Relaxed point defects in GaAlN2 (Pna21)

Each is one defect in a periodic cell, named by the atoms that it adds and removes. Nearby atoms may have rearranged, and its site needn't be the most stable one. Unless it was free, the lattice is the bulk crystal's, which may come from another functional.

One interstitial N atom (Al16Ga16N33, charge -3), loosely relaxed in r2SCAN:
65
Lattice="-5.4444 -6.2825 5.0919 5.4444 -6.2825 5.0919 -5.4444 6.2825 5.0919" pbc="T T T"
Ga -0.566 -0.982 2.625
N -0.438 -3.903 4.447
N -3.182 -2.273 4.425
N -3.099 0.736 4.425
N -0.495 -0.894 4.586
Ga 0.467 -5.481 5.13
Ga 3.195 -3.933 5.06
Al 0.452 -2.398 5.127
Al -2.277 -0.814 5.104
Ga -4.949 0.721 5.111
Ga -2.213 2.347 5.052
Al -4.963 3.931 5.107
Ga -4.948 -5.441 5.217
Ga -2.366 -3.935 5.221
Al -4.921 -2.513 5.254
N -4.102 -3.947 6.298
N 3.108 -7.105 6.935
N -2.317 -6.998 6.977
N 3.276 -3.979 7.022
N 0.534 -2.395 7.007
N -2.311 -0.775 6.984
N -2.266 2.312 7.016
N -5.02 3.815 6.983
N 0.594 -5.496 7.08
N -5.209 -2.111 7.126
N -4.957 0.869 7.064
N -5.137 -5.78 7.213
N -1.912 -3.98 7.182
Al -3.258 -5.346 7.493
Al -5.708 -3.946 7.499
Ga -3.244 -2.474 7.539
Ga 2.2 -8.668 7.607
Ga -3.195 -8.616 7.621
Ga -0.461 -7.066 7.641
Al 2.376 -5.531 7.62
Ga -0.453 -0.812 7.632
Al -3.178 0.766 7.629
Al -0.239 -3.944 7.717
Ga -6.014 -0.615 7.71
Al -5.917 2.342 7.651
N -0.487 -10.186 9.438
N -8.572 0.686 9.448
N -3.137 -5.523 9.457
N -5.834 -3.904 9.465
N -3.148 0.729 9.517
N -3.214 -8.602 9.585
N -0.45 -7.154 9.6
N -0.329 -3.916 9.589
N -8.608 -2.327 9.59
N -3.198 -2.343 9.558
N -0.464 -0.845 9.588
N -5.937 -0.779 9.662
Al -2.257 -7.057 10.127
Ga -4.97 -5.526 10.105
Ga -2.226 -3.94 10.113
Al -4.995 -2.355 10.108
Al -2.26 -0.82 10.142
Al -7.722 -0.774 10.192
N -2.35 -6.976 12.013
N -5.065 -2.409 12.01
N -4.998 -5.463 12.091
N -2.253 -3.974 12.106
Ga -3.075 -8.63 12.706
Al -3.219 -5.486 12.695
Al -5.924 -3.937 12.685

One interstitial N atom (Al16Ga16N33, charge +2, atomic moments summing to 0.7 μB), loosely relaxed in r2SCAN:
65
Lattice="-5.4444 -6.2825 5.0919 5.4444 -6.2825 5.0919 -5.4444 6.2825 5.0919" pbc="T T T"
Ga -0.463 -0.818 2.553
N -0.421 -3.895 4.437
N -3.13 -2.319 4.403
N -3.164 0.74 4.448
N -0.48 -0.825 4.511
Al -4.944 -2.346 4.634
Ga -4.999 -5.488 5.107
Ga 0.473 -5.474 5.12
Ga -2.251 -3.929 5.07
Ga 3.168 -3.923 5.093
Al 0.438 -2.359 5.102
Al -2.266 -0.786 5.068
Ga -4.997 0.77 5.098
Ga -2.323 2.358 5.136
Al -5.016 3.927 5.098
N -4.617 -2.38 6.603
N -2.349 -7.029 7.002
N 3.151 -7.017 6.972
N 0.403 -2.397 6.992
N -2.282 -0.736 6.973
N -5.027 3.89 6.983
N 0.463 -5.478 7.061
N -4.991 -5.447 7.075
N -2.215 -3.987 7.051
N 3.129 -3.992 7.062
N -4.989 0.811 7.069
N -2.288 2.311 7.073
N -5.558 -2.389 7.355
Ga 2.312 -8.643 7.553
Ga -0.523 -7.04 7.6
Al -5.891 2.381 7.643
Ga -3.21 -8.642 7.67
Al -3.198 -5.493 7.66
Al 2.222 -5.536 7.651
Al -0.415 -3.95 7.652
Ga -2.831 -2.357 7.747
Ga -0.425 -0.771 7.658
Al -3.194 0.777 7.66
Al -6.099 -4.183 7.81
Ga -6.127 -0.511 7.802
N -0.443 -10.182 9.506
N -3.156 -5.534 9.538
N -0.429 -3.899 9.536
N -3.155 0.746 9.537
N -8.611 0.757 9.542
N -3.215 -8.606 9.625
N -0.503 -7.101 9.582
N -5.899 -3.918 9.618
N -8.669 -2.319 9.613
N -3.219 -2.322 9.606
N -0.491 -0.816 9.608
N -5.961 -0.802 9.677
Al -2.293 -7.074 10.183
Ga -4.972 -5.533 10.214
Ga -2.254 -3.959 10.198
Al -5.021 -2.358 10.214
Al -7.778 -0.786 10.224
Al -2.275 -0.765 10.193
N -2.376 -7.011 12.081
N -2.234 -3.986 12.139
N -5.034 -2.392 12.121
N -4.987 -5.453 12.153
Al -3.226 -5.465 12.746
Al -5.945 -3.952 12.696
Ga -3.224 -8.644 12.754

One interstitial N atom (Al16Ga16N33, charge -2, atomic moments summing to 0.8 μB), loosely relaxed in r2SCAN:
65
Lattice="-5.4444 -6.2825 5.0919 5.4444 -6.2825 5.0919 -5.4444 6.2825 5.0919" pbc="T T T"
Ga -0.573 -0.985 2.604
N -0.433 -3.905 4.444
N -3.109 0.732 4.426
N -3.197 -2.315 4.485
N -0.498 -0.885 4.557
Ga -4.974 -5.499 5.128
Ga 0.466 -5.488 5.122
Ga 3.188 -3.931 5.063
Al 0.454 -2.39 5.114
Al -2.281 -0.813 5.107
Ga -4.956 0.729 5.102
Ga -2.22 2.346 5.052
Al -4.967 3.917 5.098
Ga -2.334 -3.959 5.19
Al -4.956 -2.507 5.221
N -4.18 -4.092 6.354
N 3.093 -7.1 6.959
N -2.309 -6.985 6.973
N 3.275 -3.972 7.026
N 0.527 -2.383 6.996
N -2.29 -0.74 6.986
N -2.258 2.326 7.014
N -5.018 3.821 6.976
N 0.561 -5.474 7.076
N -1.978 -3.9 7.147
N -5.106 -2.136 7.095
N -4.947 0.869 7.056
N -5.134 -5.77 7.179
Al -3.24 -5.362 7.519
Al -5.733 -3.939 7.531
Ga 2.2 -8.677 7.637
Ga -3.19 -8.609 7.618
Ga -0.459 -7.064 7.642
Al 2.352 -5.517 7.625
Ga -3.196 -2.389 7.611
Ga -0.442 -0.799 7.621
Al -3.169 0.79 7.631
Al -5.906 2.339 7.649
Al -0.282 -3.918 7.695
Ga -5.962 -0.642 7.692
N -0.485 -10.203 9.44
N -8.572 0.687 9.449
N -3.132 -5.52 9.463
N -5.833 -3.898 9.472
N -3.148 0.733 9.522
N -3.211 -8.599 9.581
N -0.451 -7.16 9.6
N -0.354 -3.916 9.568
N -8.615 -2.328 9.589
N -3.194 -2.333 9.589
N -0.475 -0.858 9.581
N -5.93 -0.793 9.644
Al -2.256 -7.06 10.131
Ga -4.97 -5.524 10.108
Ga -2.231 -3.936 10.142
Al -4.993 -2.356 10.134
Al -7.716 -0.781 10.185
Al -2.266 -0.809 10.164
N -2.31 -6.993 12.021
N -5.056 -2.404 12.029
N -4.978 -5.459 12.09
N -2.246 -3.971 12.123
Ga -3.087 -8.629 12.709
Al -3.196 -5.497 12.688
Al -5.918 -3.936 12.681

One interstitial Ga atom (Al16Ga17N32, charge +3), loosely relaxed in r2SCAN:
65
Lattice="-5.4444 -6.2825 5.0919 5.4444 -6.2825 5.0919 -5.4444 6.2825 5.0919" pbc="T T T"
Ga -0.442 -0.808 2.533
N -3.208 0.854 4.381
N -0.427 -3.868 4.469
N -3.123 -2.331 4.57
N -0.5 -0.884 4.552
Ga -2.342 -4.147 4.83
Al -2.351 -0.605 4.91
Al 0.651 -2.363 4.959
Ga -5.008 -5.523 5.137
Ga 0.476 -5.533 5.095
Ga 3.242 -3.956 5.072
Al -4.983 -2.369 5.117
Ga -5.001 0.782 5.128
Ga -2.253 2.381 5.091
Al -4.992 3.911 5.118
Ga -1.44 -2.394 6.085
N 0.351 -2.411 6.935
N -2.269 -0.822 6.935
N -2.276 -7.025 6.968
N 3.158 -7.035 7.028
N 0.491 -5.493 7.04
N 3.2 -3.966 7.023
N -2.206 -3.919 7.033
N -5.053 -2.407 6.997
N -2.216 2.283 7.042
N -4.992 3.877 7.008
N -4.951 -5.471 7.083
N -4.949 0.798 7.079
Ga -3.129 -8.655 7.59
Ga 2.271 -8.648 7.621
Ga -0.446 -7.088 7.648
Al -3.159 -5.512 7.634
Al 2.269 -5.478 7.591
Al -5.913 -3.947 7.647
Ga -5.93 -0.792 7.648
Al -3.16 0.775 7.636
Al -5.866 2.344 7.625
Al -0.384 -4.039 7.744
Ga -3.344 -2.371 7.792
Ga -0.391 -0.689 7.753
N -0.369 -10.195 9.533
N -3.079 -8.617 9.541
N -3.131 -5.544 9.523
N -5.87 -3.908 9.532
N -8.661 0.61 9.467
N -3.129 0.727 9.521
N -0.429 -7.113 9.605
N -0.439 -3.899 9.58
N -8.668 -2.335 9.579
N -5.931 -0.834 9.602
N -0.496 -0.843 9.646
N -3.22 -2.331 9.678
Al -2.216 -7.073 10.159
Ga -4.972 -5.498 10.181
Ga -2.268 -3.944 10.223
Al -5.024 -2.369 10.223
Al -7.714 -0.84 10.181
Al -2.282 -0.795 10.224
N -2.306 -7.064 12.039
N -4.955 -5.457 12.127
N -5.005 -2.404 12.105
N -2.231 -3.99 12.199
Ga -3.149 -8.656 12.724
Al -3.178 -5.549 12.668
Al -5.874 -3.932 12.737

One interstitial Ga atom (Al16Ga17N32, charge +1), loosely relaxed in r2SCAN:
65
Lattice="-5.4444 -6.2825 5.0919 5.4444 -6.2825 5.0919 -5.4444 6.2825 5.0919" pbc="T T T"
Ga -0.476 -0.744 2.525
N -3.19 -5.399 4.407
N -0.406 -3.818 4.406
N -3.171 0.767 4.409
N -3.19 -2.267 4.499
N -0.471 -0.785 4.481
Ga 0.495 -5.421 4.972
Ga -4.981 -5.455 5.093
Ga -2.23 -3.873 5.082
Ga 3.163 -3.931 5.127
Al 0.451 -2.3 5.069
Al -2.258 -0.737 5.064
Ga -4.966 0.842 5.138
Ga -2.285 2.379 5.059
Al -5.025 3.956 5.057
Al -4.836 -2.353 5.345
N -2.471 -6.936 6.734
N -2.284 -0.704 6.948
N -5.067 3.931 6.943
Ga -0.493 -7.081 6.958
N 3.145 -6.995 6.968
N -4.993 -5.422 7.038
N 0.486 -5.435 6.958
N -2.224 -3.944 7.03
N 3.184 -3.941 7.049
N 0.401 -2.379 6.951
N -2.245 2.359 7.015
N -4.926 0.903 7.112
N -4.949 -2.431 7.17
Ga -3.235 -8.575 7.468
Ga -5.903 -0.742 7.53
Ga 2.262 -8.605 7.601
Al -3.189 -5.456 7.594
Al 2.246 -5.492 7.617
Al -0.447 -3.934 7.606
Ga -0.455 -0.753 7.613
Al -3.139 0.827 7.619
Al -5.895 2.403 7.624
Al -5.922 -3.936 7.653
Ga -3.078 -2.327 7.652
Ga -1.152 -8.135 8.849
N -0.415 -10.025 9.514
N -3.152 -5.486 9.516
N -5.912 -3.896 9.502
N -0.42 -3.884 9.497
N -3.103 0.785 9.5
N -3.137 -8.499 9.603
N -8.691 -2.325 9.572
N -3.122 -2.272 9.558
N -5.928 -0.782 9.605
N -0.469 -0.765 9.574
Al -4.939 -2.374 9.984
Al -7.805 -0.724 9.977
Ga -5.005 -5.457 10.159
Ga -2.245 -3.879 10.174
Al -2.252 -0.749 10.177
N -0.514 -7.09 10.293
Al -2.406 -6.893 10.463
N -4.884 -2.472 11.828
N -4.98 -5.435 12.116
N -2.225 -3.936 12.127
N -2.407 -6.981 12.287
Al -5.866 -3.881 12.602
Ga -3.244 -8.657 12.743
Al -3.225 -5.383 12.755

One interstitial Ga atom (Al16Ga17N32, charge +2, atomic moments summing to 0.8 μB), loosely relaxed in r2SCAN:
65
Lattice="-5.4444 -6.2825 5.0919 5.4444 -6.2825 5.0919 -5.4444 6.2825 5.0919" pbc="T T T"
Ga -0.424 -0.779 2.527
Ga -2.255 -3.953 4.342
N -0.297 -3.934 4.314
N -3.264 -2.26 4.386
N -3.144 0.788 4.41
N -0.458 -0.823 4.488
Al 0.538 -2.36 4.98
Al -2.283 -0.723 4.956
Ga -4.96 -5.486 5.112
Ga 0.488 -5.529 5.09
Ga 3.206 -3.948 5.076
Al -5.007 -2.366 5.086
Ga -4.942 0.719 5.128
Ga -2.255 2.371 5.088
Al -4.952 3.948 5.122
Ga -1.587 -2.696 6.231
N -2.292 -7.012 6.978
N 3.186 -7.006 6.989
N 3.2 -3.97 7.032
N -5.041 -2.404 6.988
N 0.355 -2.45 6.97
N -2.283 -0.858 6.96
N -2.236 2.285 7.043
N -4.973 3.914 6.985
N 0.5 -5.488 7.063
N -4.934 -5.449 7.059
N -4.923 0.751 7.051
Ga 2.208 -8.571 7.501
N -2.207 -3.927 7.485
Al -5.784 2.334 7.515
Ga -3.139 -8.645 7.619
Al 2.293 -5.491 7.618
Al -5.907 -3.945 7.631
Ga -5.933 -0.797 7.649
Al -3.151 0.755 7.636
Ga -0.472 -7.076 7.653
Al -3.166 -5.511 7.687
Ga -0.416 -0.739 7.705
Al -0.344 -4.05 7.866
Ga -3.369 -2.349 7.884
N -0.406 -10.19 9.532
N -5.869 -3.891 9.516
N -8.613 0.7 9.453
N -3.117 0.722 9.516
N -3.145 -8.617 9.574
N -0.475 -7.11 9.605
N -3.149 -5.56 9.588
N -8.635 -2.31 9.587
N -5.931 -0.824 9.601
N -0.462 -0.827 9.62
N -0.365 -3.912 9.698
N -3.231 -2.304 9.77
Al -2.252 -7.092 10.178
Ga -4.993 -5.491 10.174
Ga -2.252 -3.951 10.186
Al -5.058 -2.359 10.225
Al -7.712 -0.774 10.183
Al -2.243 -0.767 10.214
N -2.307 -7.077 12.053
N -4.984 -5.464 12.126
N -5.076 -2.404 12.081
N -2.228 -3.977 12.246
Al -3.206 -5.574 12.641
Ga -3.161 -8.668 12.731
Al -5.9 -3.94 12.742

One interstitial Al atom (Al17Ga16N32, charge +3), loosely relaxed in r2SCAN:
65
Lattice="-5.4444 -6.2825 5.0919 5.4444 -6.2825 5.0919 -5.4444 6.2825 5.0919" pbc="T T T"
Ga -0.448 -0.796 2.562
N -3.222 0.873 4.395
N -0.443 -3.848 4.5
N -3.103 -2.321 4.618
N -0.523 -0.894 4.597
Ga -2.341 -4.135 4.894
Al -2.368 -0.589 4.911
Al 0.643 -2.361 4.964
Ga 0.468 -5.518 5.108
Ga 3.238 -3.945 5.085
Al -4.98 -2.357 5.136
Ga -5.013 0.798 5.144
Ga -2.262 2.397 5.104
Al -5.004 3.921 5.138
Ga -5.013 -5.512 5.154
Al -1.443 -2.353 6.118
N 0.302 -2.396 6.93
N -2.262 -0.836 6.928
N 0.441 -8.674 7.034
N -2.28 -7.008 6.984
N 3.185 -3.95 7.037
N -2.2 -3.872 7.006
N -5.063 -2.394 7.016
N -5.001 3.888 7.03
N 3.152 -7.023 7.051
N -4.959 -5.456 7.103
N 0.481 -5.478 7.054
N -4.956 0.808 7.097
N -2.221 2.295 7.056
Ga -3.136 -8.64 7.606
Al -3.161 -5.488 7.647
Al 2.257 -5.464 7.605
Al -3.159 0.774 7.644
Ga 2.272 -8.64 7.657
Ga -0.448 -7.076 7.664
Al -0.396 -4.021 7.748
Al -5.925 -3.932 7.665
Ga -5.944 -0.783 7.664
Al -5.875 2.354 7.655
Ga -3.347 -2.355 7.797
Ga -0.4 -0.675 7.771
N -3.14 -5.529 9.536
N -8.663 0.632 9.49
N -3.135 0.736 9.533
N -0.371 -10.181 9.551
N -3.084 -8.605 9.558
N -0.433 -7.102 9.622
N -5.877 -3.899 9.551
N -0.451 -3.885 9.588
N -8.682 -2.321 9.59
N -5.939 -0.824 9.618
N -3.226 -2.32 9.684
N -0.505 -0.831 9.663
Al -2.223 -7.059 10.174
Ga -4.983 -5.494 10.2
Ga -2.277 -3.93 10.242
Al -5.026 -2.359 10.24
Al -7.723 -0.828 10.193
Al -2.292 -0.786 10.244
N -2.322 -7.049 12.056
N -4.961 -5.445 12.147
N -2.236 -3.976 12.214
Ga -3.179 -8.642 12.73
Al -3.183 -5.53 12.692
Al -5.879 -3.919 12.754

One interstitial Al atom (Al17Ga16N32, charge +2, atomic moments summing to 0.6 μB), loosely relaxed in r2SCAN:
65
Lattice="-5.4444 -6.2825 5.0919 5.4444 -6.2825 5.0919 -5.4444 6.2825 5.0919" pbc="T T T"
Ga -0.449 -0.795 2.566
N -3.22 0.881 4.389
N -0.428 -3.845 4.49
N -3.112 -2.311 4.616
N -0.528 -0.901 4.597
Ga -2.347 -4.151 4.897
Al -2.375 -0.585 4.918
Al 0.647 -2.362 4.967
Ga 0.466 -5.512 5.106
Ga 3.236 -3.945 5.084
Al -4.977 -2.354 5.138
Ga -5.008 0.794 5.145
Ga -2.259 2.398 5.107
Al -5 3.925 5.136
Ga -5.01 -5.512 5.152
Al -1.454 -2.365 6.123
N 0.297 -2.401 6.926
N -2.265 -0.828 6.924
N 0.432 -8.676 7.033
N -2.282 -7.004 6.98
N 3.151 -7.02 7.049
N 3.191 -3.951 7.036
N -2.196 -3.876 7.032
N -5.065 -2.393 7.017
N -5.003 3.889 7.024
N -4.957 -5.454 7.102
N 0.484 -5.477 7.055
N -4.952 0.81 7.095
N -2.22 2.292 7.06
Ga -3.136 -8.64 7.604
Al -3.158 -5.482 7.647
Al 2.261 -5.462 7.605
Al -3.157 0.771 7.645
Ga 2.268 -8.639 7.663
Ga -0.451 -7.074 7.664
Al -5.921 -3.933 7.665
Ga -5.942 -0.78 7.664
Al -5.872 2.355 7.655
Al -0.394 -4.021 7.755
Ga -3.345 -2.355 7.807
Ga -0.402 -0.676 7.77
N -0.37 -10.177 9.55
N -3.14 -5.531 9.534
N -5.874 -3.897 9.547
N -8.675 0.608 9.469
N -3.133 0.731 9.532
N -3.08 -8.6 9.555
N -0.435 -7.102 9.62
N -0.441 -3.885 9.593
N -8.679 -2.321 9.591
N -5.938 -0.826 9.619
N -3.234 -2.314 9.7
N -0.507 -0.832 9.666
Al -2.223 -7.056 10.172
Ga -4.987 -5.499 10.196
Ga -2.276 -3.928 10.239
Al -5.031 -2.359 10.244
Al -7.723 -0.828 10.193
Al -2.291 -0.786 10.248
N -2.316 -7.047 12.048
N -4.963 -5.44 12.141
N -2.233 -3.977 12.212
Ga -3.184 -8.639 12.727
Al -3.184 -5.533 12.685
Al -5.88 -3.92 12.756

N in place of one Ga atom (Al16Ga15N33, charge +2), loosely relaxed in r2SCAN:
64
Lattice="-5.4444 -6.2825 5.0919 5.4444 -6.2825 5.0919 -5.4444 6.2825 5.0919" pbc="T T T"
Ga -0.474 -0.816 2.468
N -0.49 -3.916 4.445
N -0.455 -0.817 4.432
N -3.195 -2.303 4.496
N -3.145 0.746 4.452
N -3.523 -5.543 4.551
N -4.972 -5.506 5.084
Ga 0.428 -5.504 5.111
Ga 3.178 -4 5.116
Ga -2.319 -3.89 5.119
Al -4.938 -2.383 5.123
Al 0.438 -2.372 5.078
Al -2.248 -0.778 5.082
Ga -4.989 0.78 5.089
Ga -2.225 2.339 5.082
Al -4.938 3.942 5.125
N -4.961 -5.462 6.656
N -2.308 -7.058 6.98
N 3.137 -7.025 6.982
N 3.194 -3.977 7.048
N -5.008 -2.376 6.987
N 0.41 -2.372 6.993
N -2.262 -0.747 6.998
N -4.969 0.818 7.047
N -5.014 3.867 6.99
N 0.467 -5.465 7.075
N -2.248 -3.953 7.051
N -2.205 2.305 7.075
Al -3.14 -5.503 7.549
Al -5.905 -3.904 7.545
Ga 2.256 -8.642 7.626
Ga -0.468 -7.087 7.639
Al -0.454 -3.916 7.643
Ga -5.923 -0.772 7.635
Ga -0.426 -0.735 7.618
Al -3.178 0.781 7.623
Al -5.913 2.333 7.637
Ga -3.172 -8.669 7.652
Al 2.258 -5.501 7.659
Ga -3.17 -2.34 7.655
N -3.154 -5.543 9.448
N -5.832 -3.906 9.443
N -0.436 -3.833 9.538
N -3.179 0.747 9.515
N -0.234 -10.499 9.643
N -3.174 -8.656 9.615
N -0.488 -7.173 9.605
N -8.639 -2.351 9.587
N -3.163 -2.272 9.617
N -5.995 -0.806 9.605
N -0.288 -0.501 9.714
Ga -4.97 -5.505 10.129
Al -2.286 -7.079 10.178
Ga -2.276 -3.93 10.181
Al -5.003 -2.349 10.168
Al -7.785 -0.83 10.211
Al -2.274 -0.711 10.211
N -2.327 -7.013 12.094
N -4.963 -5.467 12.066
N -5.033 -2.426 12.087
N -2.27 -3.991 12.169
Ga -3.188 -8.647 12.719
Al -3.242 -5.5 12.713
Al -5.857 -3.993 12.712

N in place of one Ga atom (Al16Ga15N33, charge -2), loosely relaxed in r2SCAN:
64
Lattice="-5.4444 -6.2825 5.0919 5.4444 -6.2825 5.0919 -5.4444 6.2825 5.0919" pbc="T T T"
Ga -0.455 -0.764 2.484
N -0.408 -3.883 4.438
N -3.134 0.746 4.429
N -3.172 -2.287 4.482
N -0.476 -0.851 4.5
Ga 0.431 -5.506 5.09
N -4.879 -4.62 5.135
Ga 3.165 -3.983 5.089
Ga -2.317 -3.938 5.088
Al -4.925 -2.435 5.133
Al 0.456 -2.362 5.085
Al -2.25 -0.785 5.084
Ga -4.975 0.75 5.094
Ga -2.281 2.362 5.098
Al -5.023 3.938 5.068
N -2.3 -7.033 6.982
N 3.129 -7.037 6.966
N 3.21 -3.972 7.046
N -5.034 -2.375 7.015
N 0.44 -2.411 6.963
N -2.31 -0.748 6.964
N -5.022 3.874 6.972
N 0.481 -5.474 7.057
N -2.232 -3.961 7.061
N -4.97 0.818 7.063
N -2.253 2.308 7.062
N -4.975 -5.444 7.323
Ga -3.196 -8.638 7.628
Ga 2.267 -8.644 7.627
Al -3.186 -5.492 7.634
Al 2.28 -5.508 7.63
Al -0.442 -3.927 7.637
Al -3.178 0.768 7.637
Al -5.902 2.355 7.645
Ga -0.463 -7.086 7.656
Al -5.886 -3.928 7.666
Ga -3.183 -2.358 7.65
Ga -5.924 -0.783 7.661
Ga -0.455 -0.792 7.697
N -8.418 0.77 9.415
N -0.447 -10.133 9.486
N -3.096 -5.555 9.542
N -0.398 -3.943 9.523
N -0.598 -1.008 9.537
N -3.175 0.717 9.524
N -3.182 -8.626 9.591
N -0.446 -7.149 9.615
N -5.903 -3.874 9.569
N -8.656 -2.324 9.597
N -3.254 -2.35 9.605
N -5.942 -0.839 9.621
Ga -4.972 -5.514 10.115
Al -2.24 -7.097 10.178
Ga -2.239 -3.925 10.163
Al -5.02 -2.363 10.197
Al -7.768 -0.756 10.171
Al -2.264 -0.82 10.161
N -2.295 -7.052 12.052
N -4.958 -5.48 12.104
N -2.233 -3.952 12.112
N -5.028 -2.411 12.084
Ga -3.188 -8.642 12.726
Al -3.169 -5.498 12.702
Al -5.89 -3.973 12.684

N in place of one Ga atom (Al16Ga15N33, charge -4), loosely relaxed in r2SCAN:
64
Lattice="-5.4444 -6.2825 5.0919 5.4444 -6.2825 5.0919 -5.4444 6.2825 5.0919" pbc="T T T"
Ga -0.466 -0.816 2.535
N -3.141 0.73 4.426
N -0.423 -3.89 4.464
N -3.212 -2.313 4.485
N -0.549 -0.91 4.535
Ga 3.12 -3.939 5.045
Ga 0.424 -5.505 5.106
Ga -2.421 -4.005 5.081
Al 0.414 -2.362 5.111
Al -2.289 -0.813 5.102
Ga -4.977 0.75 5.1
Ga -2.239 2.354 5.056
Al -5.006 3.952 5.06
Al -4.973 -2.48 5.169
N -5.251 -4.311 5.46
N -2.268 -7.054 6.983
N 3.135 -7.037 6.965
N 3.169 -3.978 7.008
N 0.441 -2.412 6.983
N -2.299 -0.737 6.978
N -2.263 2.308 7.023
N -5.027 3.86 6.962
N 0.48 -5.483 7.074
N -2.236 -3.971 7.065
N -4.982 -2.26 7.072
N -4.971 0.845 7.068
Al -5.794 -4.012 7.275
Ga 2.257 -8.652 7.632
Ga -3.197 -8.644 7.622
Al 2.287 -5.504 7.628
Al -0.44 -3.928 7.637
Al -3.175 0.779 7.633
Ga -0.436 -7.127 7.662
N -4.899 -5.561 7.72
Al -3.115 -5.526 7.695
Ga -3.171 -2.344 7.667
Ga -5.919 -0.757 7.706
Ga -0.424 -0.749 7.674
Al -5.905 2.355 7.677
N -0.629 -10.043 9.361
N -8.309 0.688 9.362
N -0.369 -3.928 9.519
N -5.914 -3.838 9.492
N -0.579 -0.994 9.523
N -3.191 0.716 9.517
N -3.259 -8.566 9.578
N -0.431 -7.152 9.621
N -2.975 -5.539 9.592
N -8.646 -2.329 9.599
N -3.208 -2.347 9.618
N -5.896 -0.846 9.651
Ga -4.968 -5.504 9.87
Al -4.999 -2.393 10.15
Al -2.224 -7.108 10.19
Ga -2.199 -3.908 10.192
Al -7.717 -0.781 10.166
Al -2.242 -0.797 10.158
N -4.932 -5.48 12.021
N -5.003 -2.417 12.039
N -2.274 -7.079 12.051
N -2.22 -3.944 12.13
Al -5.874 -3.989 12.648
Ga -3.169 -8.656 12.731
Al -3.163 -5.518 12.69

N in place of one Ga atom (Al16Ga15N33, charge -6), loosely relaxed in r2SCAN:
64
Lattice="-5.4444 -6.2825 5.0919 5.4444 -6.2825 5.0919 -5.4444 6.2825 5.0919" pbc="T T T"
Ga -0.767 -1.245 2.693
N -0.373 -3.89 4.438
N -3.135 0.744 4.391
N -3.281 -2.329 4.572
N -0.537 -0.878 4.935
Ga 3.233 -3.925 5.034
Al -4.978 3.993 4.982
Ga 0.482 -5.489 5.082
Ga -2.284 -3.952 5.053
Al -5.063 -2.389 5.086
Al 0.452 -2.368 5.127
Al -2.324 -0.817 5.13
Ga -4.982 0.816 5.087
Ga -2.237 2.375 5.05
N 2.896 -6.941 6.727
N -4.712 -5.063 6.749
N -4.863 3.749 6.797
N -2.254 -7.026 6.946
N 0.464 -5.44 7.047
N 3.213 -3.962 7.013
N -2.163 -3.92 7.021
N 0.506 -2.439 6.99
N -5.098 -2.32 6.974
N -2.418 -0.727 6.994
N -5.008 0.876 7.044
N -2.213 2.306 6.986
Ga -0.465 -0.752 7.535
Ga -3.168 -8.63 7.587
Ga -0.412 -7.094 7.62
Al -3.188 -5.484 7.566
Al 2.278 -5.485 7.572
Al -5.862 -3.985 7.594
Al -0.421 -3.905 7.621
Ga -3.245 -2.389 7.576
Ga -5.924 -0.732 7.638
Al -3.21 0.836 7.589
Al -5.956 2.481 7.629
Ga 2.458 -8.619 7.656
N -5.262 -5.929 7.911
N -0.559 -9.96 9.384
N -0.585 -0.989 9.411
N -8.311 0.752 9.365
N -3.168 0.807 9.44
N -3.044 -5.507 9.463
N -0.377 -3.896 9.478
N -5.878 -3.796 9.51
N -8.593 -2.292 9.534
N -3.229 -2.345 9.517
N -3.236 -8.558 9.555
N -0.459 -7.059 9.581
N -5.873 -0.826 9.603
Ga -4.993 -5.531 9.93
Al -2.26 -0.764 10.03
Al -2.261 -7.048 10.122
Ga -2.226 -3.903 10.108
Al -7.7 -0.737 10.137
Al -4.958 -2.346 10.191
N -2.293 -7.04 11.999
N -2.251 -4.037 12.01
N -4.937 -5.425 12.06
N -4.957 -2.393 12.056
Ga -3.132 -8.634 12.689
Al -3.183 -5.498 12.685
Al -5.848 -3.928 12.71

N in place of one Ga atom (Al16Ga15N33, charge +1, atomic moments summing to 0.7 μB), loosely relaxed in r2SCAN:
64
Lattice="-5.4444 -6.2825 5.0919 5.4444 -6.2825 5.0919 -5.4444 6.2825 5.0919" pbc="T T T"
Ga -0.476 -0.83 2.461
N -0.468 -3.909 4.437
N -0.465 -0.811 4.431
N -3.149 0.746 4.423
N -3.201 -2.308 4.497
N -3.434 -5.52 4.662
Ga 0.45 -5.504 5.098
Ga 3.204 -3.961 5.079
Ga -2.268 -3.859 5.149
Al 0.446 -2.362 5.07
Al -4.981 -2.329 5.095
Al -2.261 -0.773 5.065
Ga -4.982 0.775 5.095
Ga -2.241 2.337 5.064
Al -4.988 3.885 5.088
N -4.731 -5.482 5.266
N -4.806 -5.439 6.699
N -2.287 -7.058 7.002
N 3.144 -7.026 6.963
N 3.213 -3.978 7.035
N -5.009 -2.37 6.976
N 0.426 -2.394 6.958
N -2.291 -0.75 6.956
N -2.231 2.31 7.035
N -5.013 3.866 6.976
N 0.479 -5.467 7.057
N -2.219 -3.938 7.074
N -4.965 0.819 7.057
Al -5.887 -3.904 7.539
Ga 2.247 -8.644 7.623
Ga -0.447 -7.085 7.648
Al -3.079 -5.496 7.613
Al 2.273 -5.497 7.629
Al -0.426 -3.92 7.645
Ga -5.926 -0.77 7.637
Ga -0.463 -0.787 7.648
Al -3.167 0.779 7.622
Al -5.911 2.334 7.637
Ga -3.176 -8.669 7.653
Ga -3.177 -2.332 7.655
N -5.847 -3.92 9.44
N -0.417 -10.113 9.523
N -3.158 -5.541 9.491
N -0.437 -3.913 9.535
N -3.163 0.743 9.512
N -3.201 -8.624 9.607
N -0.494 -7.105 9.609
N -8.65 -2.338 9.593
N -3.221 -2.316 9.608
N -0.523 -0.943 9.567
N -5.989 -0.806 9.602
Al -2.288 -7.074 10.189
Ga -4.982 -5.504 10.163
Ga -2.276 -3.931 10.188
Al -5.021 -2.361 10.155
Al -7.756 -0.84 10.238
Al -2.286 -0.777 10.17
N -2.335 -7.006 12.11
N -4.993 -5.469 12.124
N -5.027 -2.405 12.051
N -2.274 -3.997 12.185
Ga -3.191 -8.651 12.717
Al -5.892 -3.943 12.73
Al -3.26 -5.499 12.758
